Relaxed structures from a DFT study of interstitial He at the 1/2⟨110⟩ edge dislocation in Ir (Fm-3m)

They can include metastable forms and reference structures, such as a clean host or a free molecule. Learned potentials proposed many of the starting structures, and made any amorphous part.

The defect in the dipole's cell (HeIr744), relaxed in PBEsol with the first 506 atoms held:
745
Lattice="42.242 0 0 0.0701 26.5451 2.3458 0 0 9.383" pbc="T T T"
Ir 19.674 1.133 0.743
Ir 2.668 1.22 0.73
Ir 16.853 1.278 0.72
Ir 5.489 1.352 0.706
Ir 8.315 1.439 0.677
Ir 11.181 1.449 0.669
Ir 14.026 1.4 0.69
Ir 28.224 7.383 0.734
Ir 30.926 7.353 0.733
Ir 33.63 7.372 0.733
Ir 36.332 7.435 0.734
Ir 25.526 7.457 0.736
Ir 39.026 7.532 0.736
Ir 22.84 7.565 0.741
Ir 41.702 7.654 0.747
Ir 39.303 0.955 0.769
Ir 42.103 1.085 0.75
Ir 20.177 7.7 0.76
Ir 2.107 7.796 0.775
Ir 17.555 7.863 0.803
Ir 4.707 7.96 0.83
Ir 7.276 8.044 0.896
Ir 9.841 8.022 0.949
Ir 12.414 8.031 0.931
Ir 14.977 8.009 0.867
Ir 6.8 3.602 1.431
Ir 9.733 3.622 1.377
Ir 12.665 3.618 1.392
Ir 37.836 3.08 1.538
Ir 21.181 3.238 1.515
Ir 40.616 3.198 1.523
Ir 1.162 3.329 1.503
Ir 18.383 3.382 1.49
Ir 3.962 3.468 1.474
Ir 15.565 3.534 1.456
Ir 26.924 9.634 1.507
Ir 29.598 9.582 1.502
Ir 32.273 9.576 1.502
Ir 34.949 9.616 1.505
Ir 24.257 9.728 1.515
Ir 37.622 9.698 1.511
Ir 40.283 9.813 1.522
Ir 0.686 9.95 1.541
Ir 21.604 9.854 1.529
Ir 40.096 16.521 1.542
Ir 35.063 2.984 1.55
Ir 18.97 10.005 1.554
Ir 3.313 10.1 1.57
Ir 5.931 10.223 1.606
Ir 13.737 10.248 1.623
Ir 16.351 10.158 1.589
Ir 8.541 10.271 1.633
Ir 11.137 10.272 1.638
Ir 0.492 16.664 1.564
Ir 3.149 16.787 1.577
Ir 16.514 16.827 1.579
Ir 5.818 16.881 1.584
Ir 8.494 16.936 1.588
Ir 11.169 16.945 1.59
Ir 13.844 16.908 1.586
Ir 8.284 5.759 2.011
Ir 11.192 5.761 1.983
Ir 14.15 5.728 2.069
Ir 17.116 5.632 2.23
Ir 5.264 5.703 2.182
Ir 30.916 5.138 2.314
Ir 25.435 5.249 2.306
Ir 28.178 5.171 2.312
Ir 33.652 5.159 2.313
Ir 36.393 5.227 2.308
Ir 39.138 5.327 2.3
Ir 22.684 5.359 2.296
Ir 41.892 5.447 2.288
Ir 19.923 5.49 2.277
Ir 2.424 5.579 2.26
Ir 36.253 11.873 2.282
Ir 38.904 11.98 2.296
Ir 41.544 12.115 2.315
Ir 20.355 12.164 2.323
Ir 1.937 12.261 2.339
Ir 41.312 18.822 2.337
Ir 40.864 25.39 2.347
Ir 1.424 25.523 2.329
Ir 4.221 25.648 2.309
Ir 18.241 25.573 2.321
Ir 7.017 25.749 2.291
Ir 15.44 25.696 2.301
Ir 9.823 25.798 2.282
Ir 12.638 25.779 2.285
Ir 17.726 12.317 2.352
Ir 4.569 12.395 2.368
Ir 15.094 12.433 2.383
Ir 7.204 12.476 2.398
Ir 9.835 12.503 2.415
Ir 12.462 12.49 2.409
Ir 1.739 18.95 2.353
Ir 4.428 19.056 2.357
Ir 7.128 19.131 2.358
Ir 15.235 19.091 2.356
Ir 9.832 19.166 2.358
Ir 12.534 19.152 2.358
Ir 6.901 1.404 3.036
Ir 12.611 1.437 3.022
Ir 9.741 1.451 3.015
Ir 37.904 0.892 3.124
Ir 40.702 1.019 3.105
Ir 1.263 1.153 3.086
Ir 18.266 1.205 3.077
Ir 4.078 1.289 3.065
Ir 15.44 1.345 3.052
Ir 26.874 7.415 3.08
Ir 29.575 7.362 3.079
Ir 32.278 7.357 3.079
Ir 34.981 7.399 3.079
Ir 24.181 7.507 3.083
Ir 37.68 7.48 3.08
Ir 21.505 7.63 3.094
Ir 40.367 7.59 3.086
Ir 0.788 7.722 3.104
Ir 18.86 7.777 3.123
Ir 3.413 7.877 3.145
Ir 37.529 14.145 3.074
Ir 40.161 14.284 3.102
Ir 0.554 14.429 3.126
Ir 19.109 14.479 3.132
Ir 3.196 14.561 3.144
Ir 16.465 14.604 3.149
Ir 0.226 21.094 3.146
Ir 2.979 21.211 3.135
Ir 5.723 21.307 3.128
Ir 13.938 21.339 3.125
Ir 16.682 21.254 3.132
Ir 8.463 21.368 3.123
Ir 11.2 21.38 3.123
Ir 16.264 7.949 3.179
Ir 5.994 8.019 3.209
Ir 13.695 8.034 3.247
Ir 5.849 14.661 3.157
Ir 8.505 14.715 3.168
Ir 11.159 14.723 3.171
Ir 13.813 14.687 3.163
Ir 39.701 20.963 3.17
Ir 8.557 8.041 3.273
Ir 11.129 8.018 3.297
Ir 8.262 3.624 3.741
Ir 11.193 3.619 3.722
Ir 19.783 3.308 3.849
Ir 2.56 3.398 3.836
Ir 5.374 3.54 3.803
Ir 16.979 3.456 3.82
Ir 14.134 3.597 3.773
Ir 28.261 9.602 3.85
Ir 30.936 9.573 3.847
Ir 33.611 9.59 3.849
Ir 36.449 3.028 3.89
Ir 39.225 3.137 3.877
Ir 42.009 3.262 3.859
Ir 25.59 9.676 3.856
Ir 36.286 9.652 3.853
Ir 22.928 9.787 3.867
Ir 38.954 9.752 3.861
Ir 20.285 9.927 3.886
Ir 41.608 9.879 3.876
Ir 2.001 10.024 3.9
Ir 17.659 10.085 3.916
Ir 4.623 10.17 3.934
Ir 38.783 16.446 3.872
Ir 41.413 16.594 3.9
Ir 1.818 16.728 3.917
Ir 4.482 16.838 3.927
Ir 17.845 16.773 3.92
Ir 7.156 16.914 3.933
Ir 9.832 16.946 3.935
Ir 12.507 16.933 3.934
Ir 15.18 16.873 3.929
Ir 40.962 23.214 3.93
Ir 1.507 23.342 3.911
Ir 4.286 23.459 3.897
Ir 7.058 23.548 3.886
Ir 15.374 23.501 3.892
Ir 9.83 23.593 3.882
Ir 12.601 23.575 3.884
Ir 15.043 10.213 3.953
Ir 7.238 10.257 3.968
Ir 9.84 10.274 3.984
Ir 12.435 10.265 3.979
Ir 9.744 5.763 4.33
Ir 6.777 5.737 4.43
Ir 12.648 5.752 4.35
Ir 15.676 5.691 4.517
Ir 24.061 5.301 4.647
Ir 37.765 5.274 4.65
Ir 21.305 5.423 4.634
Ir 40.514 5.385 4.641
Ir 1.031 5.513 4.623
Ir 3.833 5.646 4.58
Ir 18.526 5.561 4.604
Ir 34.925 11.836 4.621
Ir 37.58 11.921 4.634
Ir 5.619 25.703 4.646
Ir 14.04 25.745 4.637
Ir 8.418 25.781 4.63
Ir 11.232 25.798 4.628
Ir 29.547 5.148 4.66
Ir 32.284 5.142 4.66
Ir 26.807 5.205 4.655
Ir 35.022 5.188 4.657
Ir 40.225 12.045 4.651
Ir 21.671 12.089 4.657
Ir 0.62 12.187 4.672
Ir 19.04 12.241 4.683
Ir 3.253 12.332 4.699
Ir 5.886 12.443 4.729
Ir 16.41 12.382 4.713
Ir 13.778 12.468 4.744
Ir 39.99 18.75 4.668
Ir 0.401 18.888 4.692
Ir 3.081 19.006 4.701
Ir 16.582 19.046 4.701
Ir 5.777 19.098 4.703
Ir 13.885 19.127 4.703
Ir 8.48 19.154 4.704
Ir 11.183 19.165 4.704
Ir 39.46 25.323 4.703
Ir 42.266 25.457 4.684
Ir 2.823 25.587 4.665
Ir 16.84 25.638 4.656
Ir 8.52 12.495 4.755
Ir 11.148 12.501 4.761
Ir 19.675 1.132 5.434
Ir 42.103 1.085 5.442
Ir 2.668 1.22 5.422
Ir 16.853 1.279 5.411
Ir 5.489 1.353 5.398
Ir 8.315 1.439 5.369
Ir 11.181 1.449 5.36
Ir 14.027 1.4 5.381
Ir 28.224 7.383 5.425
Ir 30.926 7.353 5.424
Ir 33.63 7.372 5.425
Ir 36.332 7.435 5.425
Ir 25.526 7.457 5.427
Ir 39.026 7.532 5.428
Ir 22.84 7.565 5.433
Ir 41.702 7.653 5.439
Ir 38.845 14.211 5.434
Ir 39.303 0.955 5.46
Ir 20.177 7.7 5.451
Ir 2.107 7.796 5.467
Ir 17.555 7.863 5.494
Ir 4.706 7.96 5.521
Ir 41.478 14.357 5.46
Ir 1.874 14.498 5.481
Ir 17.789 14.546 5.487
Ir 4.521 14.617 5.497
Ir 7.177 14.694 5.509
Ir 9.832 14.725 5.517
Ir 12.485 14.711 5.514
Ir 15.139 14.652 5.502
Ir 41.089 21.03 5.501
Ir 1.604 21.155 5.486
Ir 4.352 21.263 5.477
Ir 7.094 21.343 5.471
Ir 15.309 21.3 5.474
Ir 9.832 21.38 5.468
Ir 12.568 21.366 5.469
Ir 7.276 8.044 5.588
Ir 9.841 8.022 5.641
Ir 12.414 8.031 5.622
Ir 14.977 8.009 5.559
Ir 15.564 3.534 6.148
Ir 6.8 3.602 6.122
Ir 9.733 3.622 6.068
Ir 12.665 3.618 6.084
Ir 35.063 2.984 6.241
Ir 37.836 3.08 6.229
Ir 21.181 3.238 6.207
Ir 40.616 3.198 6.214
Ir 1.162 3.329 6.194
Ir 18.384 3.381 6.181
Ir 3.962 3.468 6.166
Ir 26.924 9.634 6.198
Ir 29.598 9.582 6.194
Ir 32.273 9.576 6.193
Ir 34.949 9.616 6.197
Ir 24.257 9.728 6.206
Ir 37.622 9.698 6.203
Ir 40.283 9.813 6.213
Ir 0.686 9.95 6.232
Ir 21.604 9.854 6.221
Ir 18.97 10.005 6.245
Ir 40.096 16.521 6.234
Ir 2.897 23.403 6.249
Ir 16.763 23.449 6.244
Ir 5.673 23.508 6.236
Ir 13.988 23.544 6.232
Ir 8.444 23.577 6.229
Ir 11.215 23.592 6.228
Ir 3.313 10.1 6.262
Ir 5.931 10.223 6.298
Ir 13.737 10.248 6.314
Ir 16.351 10.158 6.28
Ir 8.541 10.271 6.324
Ir 11.137 10.272 6.33
Ir 0.492 16.664 6.256
Ir 3.149 16.787 6.269
Ir 16.514 16.827 6.271
Ir 5.818 16.881 6.276
Ir 8.494 16.936 6.28
Ir 11.169 16.945 6.281
Ir 13.844 16.908 6.277
Ir 39.565 23.145 6.288
Ir 0.115 23.28 6.266
Ir 8.284 5.759 6.702
Ir 11.192 5.761 6.675
Ir 14.15 5.728 6.76
Ir 17.116 5.632 6.922
Ir 5.264 5.703 6.873
Ir 30.916 5.138 7.006
Ir 25.435 5.249 6.998
Ir 28.178 5.17 7.004
Ir 33.652 5.159 7.005
Ir 36.393 5.227 7
Ir 39.138 5.327 6.992
Ir 22.684 5.359 6.987
Ir 41.892 5.447 6.98
Ir 19.923 5.49 6.968
Ir 2.424 5.579 6.952
Ir 36.253 11.873 6.973
Ir 38.904 11.98 6.988
Ir 41.544 12.115 7.006
Ir 20.355 12.164 7.015
Ir 1.936 12.261 7.031
Ir 17.726 12.317 7.043
Ir 41.312 18.822 7.029
Ir 1.739 18.95 7.044
Ir 4.428 19.056 7.048
Ir 7.128 19.131 7.049
Ir 15.235 19.091 7.048
Ir 9.832 19.166 7.05
Ir 12.534 19.152 7.049
Ir 40.864 25.39 7.039
Ir 1.424 25.523 7.02
Ir 4.221 25.648 7.001
Ir 18.241 25.573 7.013
Ir 7.017 25.749 6.983
Ir 15.441 25.696 6.992
Ir 9.823 25.798 6.973
Ir 12.638 25.779 6.977
Ir 4.569 12.395 7.059
Ir 15.094 12.433 7.075
Ir 7.204 12.476 7.089
Ir 9.835 12.503 7.106
Ir 12.462 12.49 7.101
Ir 15.44 1.345 7.743
Ir 6.901 1.405 7.728
Ir 12.611 1.437 7.714
Ir 9.741 1.451 7.706
Ir 37.904 0.892 7.816
Ir 40.702 1.019 7.797
Ir 1.264 1.153 7.778
Ir 18.266 1.205 7.769
Ir 4.078 1.289 7.756
Ir 26.874 7.415 7.772
Ir 29.575 7.362 7.77
Ir 32.278 7.357 7.77
Ir 34.981 7.399 7.771
Ir 24.181 7.507 7.775
Ir 37.68 7.48 7.772
Ir 21.505 7.63 7.786
Ir 40.367 7.59 7.777
Ir 0.788 7.722 7.796
Ir 18.86 7.777 7.815
Ir 3.413 7.877 7.837
Ir 37.529 14.145 7.766
Ir 40.161 14.284 7.794
Ir 0.554 14.429 7.817
Ir 19.109 14.479 7.824
Ir 3.196 14.561 7.835
Ir 16.465 14.604 7.841
Ir 5.849 14.661 7.849
Ir 0.226 21.094 7.838
Ir 2.979 21.211 7.827
Ir 5.723 21.307 7.819
Ir 13.938 21.339 7.817
Ir 16.682 21.254 7.824
Ir 8.463 21.368 7.815
Ir 11.2 21.38 7.814
Ir 16.264 7.949 7.87
Ir 5.994 8.019 7.9
Ir 13.695 8.034 7.938
Ir 8.505 14.715 7.86
Ir 11.159 14.723 7.863
Ir 13.813 14.687 7.855
Ir 39.701 20.963 7.862
Ir 8.558 8.041 7.964
Ir 11.129 8.018 7.988
Ir 8.262 3.625 8.433
Ir 11.194 3.619 8.413
Ir 19.783 3.308 8.541
Ir 2.56 3.398 8.527
Ir 5.374 3.54 8.494
Ir 16.979 3.456 8.511
Ir 14.134 3.597 8.465
Ir 28.261 9.602 8.542
Ir 30.935 9.573 8.539
Ir 33.611 9.59 8.54
Ir 25.59 9.676 8.547
Ir 36.286 9.652 8.545
Ir 36.449 3.028 8.582
Ir 39.225 3.137 8.568
Ir 42.009 3.262 8.551
Ir 22.928 9.787 8.558
Ir 38.954 9.752 8.553
Ir 20.285 9.927 8.577
Ir 41.608 9.879 8.567
Ir 2.001 10.024 8.591
Ir 17.659 10.085 8.608
Ir 4.623 10.17 8.625
Ir 15.043 10.213 8.644
Ir 38.783 16.446 8.564
Ir 41.413 16.594 8.592
Ir 1.818 16.728 8.609
Ir 4.482 16.838 8.619
Ir 17.845 16.773 8.612
Ir 7.156 16.914 8.624
Ir 9.832 16.946 8.627
Ir 12.507 16.933 8.625
Ir 15.18 16.873 8.62
Ir 40.962 23.214 8.622
Ir 1.507 23.342 8.603
Ir 4.286 23.459 8.588
Ir 7.058 23.548 8.577
Ir 15.374 23.501 8.583
Ir 9.83 23.593 8.574
Ir 12.601 23.575 8.575
Ir 7.238 10.257 8.659
Ir 9.84 10.274 8.675
Ir 12.435 10.265 8.671
Ir 9.744 5.764 9.022
Ir 12.648 5.752 9.041
Ir 6.776 5.737 9.122
Ir 15.676 5.691 9.209
Ir 26.807 5.205 9.347
Ir 35.022 5.188 9.348
Ir 24.061 5.301 9.339
Ir 37.765 5.274 9.342
Ir 21.305 5.423 9.326
Ir 40.515 5.385 9.332
Ir 1.031 5.513 9.315
Ir 3.833 5.646 9.271
Ir 18.526 5.561 9.295
Ir 34.925 11.836 9.313
Ir 37.58 11.921 9.326
Ir 40.225 12.045 9.342
Ir 21.671 12.089 9.349
Ir 16.84 25.638 9.348
Ir 5.619 25.703 9.337
Ir 14.04 25.745 9.329
Ir 8.418 25.781 9.322
Ir 11.232 25.798 9.319
Ir 29.547 5.148 9.351
Ir 32.284 5.142 9.352
Ir 0.62 12.187 9.363
Ir 19.04 12.241 9.374
Ir 3.253 12.332 9.39
Ir 5.886 12.443 9.421
Ir 16.41 12.382 9.404
Ir 8.52 12.495 9.446
Ir 13.777 12.468 9.436
Ir 39.99 18.75 9.36
Ir 0.401 18.888 9.384
Ir 3.081 19.006 9.393
Ir 16.582 19.046 9.392
Ir 5.777 19.098 9.395
Ir 13.885 19.127 9.395
Ir 8.48 19.154 9.395
Ir 11.183 19.165 9.395
Ir 39.46 25.323 9.395
Ir 42.266 25.457 9.375
Ir 2.823 25.587 9.356
Ir 11.148 12.501 9.452
Ir 38.845 14.211 10.126
Ir 41.478 14.357 10.152
Ir 1.874 14.498 10.172
Ir 17.789 14.546 10.179
Ir 4.521 14.617 10.188
Ir 7.177 14.694 10.201
Ir 9.832 14.725 10.209
Ir 12.485 14.711 10.206
Ir 15.139 14.652 10.194
Ir 41.089 21.03 10.192
Ir 1.604 21.155 10.178
Ir 4.352 21.263 10.168
Ir 7.094 21.343 10.162
Ir 15.309 21.3 10.166
Ir 9.832 21.38 10.16
Ir 12.568 21.366 10.161
Ir 2.897 23.403 10.941
Ir 16.763 23.449 10.936
Ir 5.673 23.508 10.928
Ir 13.988 23.544 10.924
Ir 8.444 23.577 10.92
Ir 11.215 23.592 10.92
Ir 39.565 23.145 10.979
Ir 0.115 23.28 10.957
Ir 28.093 0.729 0.778
Ir 30.892 0.695 0.8
Ir 25.298 0.846 0.762
Ir 33.726 0.765 0.804
Ir 36.517 0.845 0.789
Ir 22.481 0.998 0.752
Ir 29.518 2.925 1.546
Ir 32.284 2.924 1.549
Ir 26.755 2.991 1.537
Ir 23.977 3.104 1.524
Ir 29.654 16.238 1.48
Ir 32.253 16.228 1.473
Ir 27.055 16.301 1.493
Ir 34.859 16.264 1.49
Ir 24.438 16.42 1.522
Ir 37.473 16.374 1.515
Ir 21.812 16.567 1.547
Ir 19.172 16.709 1.567
Ir 28.407 18.521 2.197
Ir 30.974 18.456 2.203
Ir 33.532 18.453 2.213
Ir 28.286 11.818 2.279
Ir 30.941 11.789 2.271
Ir 33.597 11.807 2.275
Ir 25.635 11.902 2.289
Ir 22.99 12.02 2.302
Ir 36.094 18.518 2.261
Ir 25.845 18.563 2.26
Ir 23.237 18.728 2.311
Ir 38.68 18.672 2.307
Ir 20.591 18.864 2.336
Ir 23.844 25.299 2.341
Ir 21.034 25.444 2.329
Ir 17.924 18.991 2.351
Ir 29.528 25.004 2.398
Ir 26.706 25.115 2.352
Ir 32.458 25.094 2.433
Ir 35.26 25.154 2.398
Ir 38.066 25.262 2.37
Ir 29.634 14.014 3.037
Ir 32.262 14.01 3.037
Ir 29.493 0.699 3.137
Ir 26.697 0.782 3.118
Ir 35.12 0.799 3.144
Ir 23.887 0.925 3.101
Ir 21.077 1.068 3.093
Ir 34.895 14.047 3.053
Ir 27.004 14.077 3.059
Ir 24.371 14.189 3.086
Ir 21.74 14.33 3.108
Ir 24.849 20.86 3.083
Ir 22.125 21.012 3.116
Ir 19.408 21.14 3.126
Ir 32.312 0.726 3.151
Ir 36.891 20.84 3.234
Ir 33.996 20.77 3.381
Ir 31.182 20.714 3.521
Ir 28.051 20.78 3.481
Ir 30.95 16.229 3.822
Ir 33.554 16.238 3.825
Ir 28.36 16.264 3.825
Ir 36.165 16.31 3.848
Ir 28.138 2.948 3.89
Ir 30.9 2.915 3.894
Ir 25.368 3.045 3.876
Ir 33.676 2.956 3.897
Ir 22.58 3.173 3.865
Ir 25.748 16.346 3.852
Ir 23.127 16.495 3.88
Ir 20.496 16.641 3.904
Ir 26.501 22.922 3.91
Ir 23.701 23.129 3.915
Ir 20.918 23.269 3.906
Ir 18.143 23.393 3.899
Ir 35.375 22.964 4.001
Ir 38.18 23.08 3.958
Ir 29.643 22.83 4.091
Ir 32.521 22.911 4.061
Ir 29.68 18.547 4.538
Ir 29.613 11.797 4.619
Ir 32.27 11.79 4.617
Ir 26.96 11.854 4.629
Ir 24.311 11.956 4.64
Ir 32.251 18.434 4.554
Ir 27.132 18.486 4.583
Ir 34.809 18.473 4.58
Ir 37.381 18.589 4.631
Ir 24.551 18.657 4.627
Ir 21.918 18.799 4.668
Ir 19.26 18.931 4.69
Ir 28.115 25.047 4.703
Ir 25.27 25.211 4.688
Ir 36.662 25.203 4.729
Ir 22.438 25.375 4.68
Ir 19.635 25.51 4.67
Ir 30.994 25.052 4.761
Ir 33.856 25.116 4.759
Ir 22.481 0.998 5.443
Ir 28.32 14.042 5.391
Ir 30.952 13.995 5.38
Ir 33.579 14.02 5.39
Ir 25.686 14.125 5.42
Ir 36.213 14.089 5.41
Ir 23.054 14.254 5.441
Ir 26.134 20.769 5.401
Ir 28.094 0.724 5.475
Ir 30.892 0.693 5.487
Ir 33.719 0.759 5.493
Ir 36.517 0.845 5.48
Ir 25.291 0.854 5.456
Ir 20.425 14.405 5.465
Ir 23.462 20.944 5.461
Ir 38.307 20.898 5.54
Ir 20.758 21.078 5.471
Ir 18.031 21.2 5.473
Ir 35.457 20.797 5.644
Ir 32.572 20.737 5.788
Ir 29.576 20.771 5.922
Ir 29.52 2.922 6.24
Ir 32.287 2.926 6.243
Ir 26.755 2.99 6.228
Ir 23.974 3.108 6.217
Ir 29.663 16.225 6.161
Ir 32.253 16.228 6.166
Ir 27.053 16.288 6.181
Ir 34.859 16.265 6.181
Ir 24.436 16.423 6.21
Ir 37.474 16.373 6.207
Ir 21.813 16.569 6.239
Ir 19.526 23.332 6.247
Ir 19.171 16.708 6.258
Ir 27.948 22.864 6.292
Ir 36.779 23.019 6.323
Ir 25.111 23.061 6.277
Ir 22.3 23.203 6.252
Ir 31.1 22.867 6.424
Ir 33.964 22.924 6.376
Ir 28.432 18.433 6.928
Ir 33.531 18.449 6.909
Ir 30.963 18.486 6.874
Ir 28.286 11.82 6.968
Ir 30.942 11.788 6.963
Ir 33.598 11.806 6.966
Ir 25.634 11.901 6.979
Ir 22.991 12.02 6.995
Ir 36.094 18.518 6.952
Ir 25.848 18.574 6.953
Ir 23.233 18.723 7
Ir 38.68 18.671 6.999
Ir 20.59 18.866 7.026
Ir 17.921 18.99 7.041
Ir 26.685 25.128 7.045
Ir 23.841 25.301 7.03
Ir 21.034 25.445 7.021
Ir 29.514 25.001 7.073
Ir 32.442 25.083 7.106
Ir 35.261 25.155 7.091
Ir 38.066 25.262 7.062
Ir 27.373 20.657 7.615
Ir 29.636 14.014 7.729
Ir 32.264 14.006 7.729
Ir 34.896 14.048 7.745
Ir 29.491 0.694 7.827
Ir 32.303 0.722 7.839
Ir 26.699 0.778 7.808
Ir 35.12 0.801 7.834
Ir 23.887 0.926 7.796
Ir 21.075 1.069 7.785
Ir 27.005 14.073 7.753
Ir 24.371 14.192 7.775
Ir 21.741 14.329 7.799
Ir 24.773 20.865 7.799
Ir 22.089 21.008 7.807
Ir 19.384 21.141 7.818
Ir 36.888 20.843 7.928
Ir 34.023 20.766 8.077
Ir 31.167 20.735 8.163
Ir 30.958 16.224 8.506
Ir 33.555 16.238 8.518
Ir 25.742 16.342 8.54
Ir 28.363 16.257 8.522
Ir 36.166 16.311 8.539
Ir 28.138 2.948 8.579
Ir 30.904 2.916 8.587
Ir 25.369 3.044 8.568
Ir 33.679 2.957 8.589
Ir 22.579 3.173 8.557
Ir 23.124 16.492 8.573
Ir 20.494 16.64 8.594
Ir 26.533 22.956 8.647
Ir 23.686 23.132 8.605
Ir 38.181 23.08 8.649
Ir 20.915 23.27 8.598
Ir 18.142 23.395 8.593
Ir 32.527 22.906 8.738
Ir 35.378 22.968 8.695
Ir 29.708 22.906 8.763
He 28.574 20.778 8.98
Ir 32.254 18.46 9.227
Ir 29.614 11.8 9.31
Ir 32.269 11.791 9.311
Ir 26.96 11.853 9.32
Ir 24.311 11.958 9.332
Ir 27.132 18.487 9.28
Ir 29.705 18.475 9.263
Ir 34.812 18.471 9.274
Ir 37.382 18.59 9.322
Ir 24.547 18.655 9.33
Ir 21.916 18.793 9.363
Ir 19.259 18.931 9.382
Ir 28.113 25.018 9.411
Ir 33.857 25.117 9.449
Ir 25.253 25.218 9.384
Ir 36.665 25.204 9.422
Ir 22.439 25.377 9.374
Ir 19.634 25.512 9.363
Ir 31.027 25.064 9.47
Ir 28.319 14.036 10.086
Ir 30.949 14.008 10.072
Ir 33.58 14.019 10.081
Ir 25.688 14.126 10.109
Ir 36.213 14.089 10.102
Ir 23.057 14.262 10.136
Ir 26.148 20.758 10.146
Ir 23.448 20.938 10.136
Ir 20.426 14.405 10.156
Ir 38.314 20.897 10.229
Ir 20.757 21.077 10.156
Ir 18.031 21.199 10.166
Ir 35.46 20.795 10.343
Ir 32.554 20.751 10.479
Ir 29.796 20.716 10.692
Ir 22.306 23.203 10.948
Ir 19.528 23.331 10.94
Ir 27.98 22.763 10.984
Ir 25.123 23.047 10.965
Ir 36.781 23.018 11.015
Ir 31.114 22.913 11.111
Ir 33.96 22.926 11.064
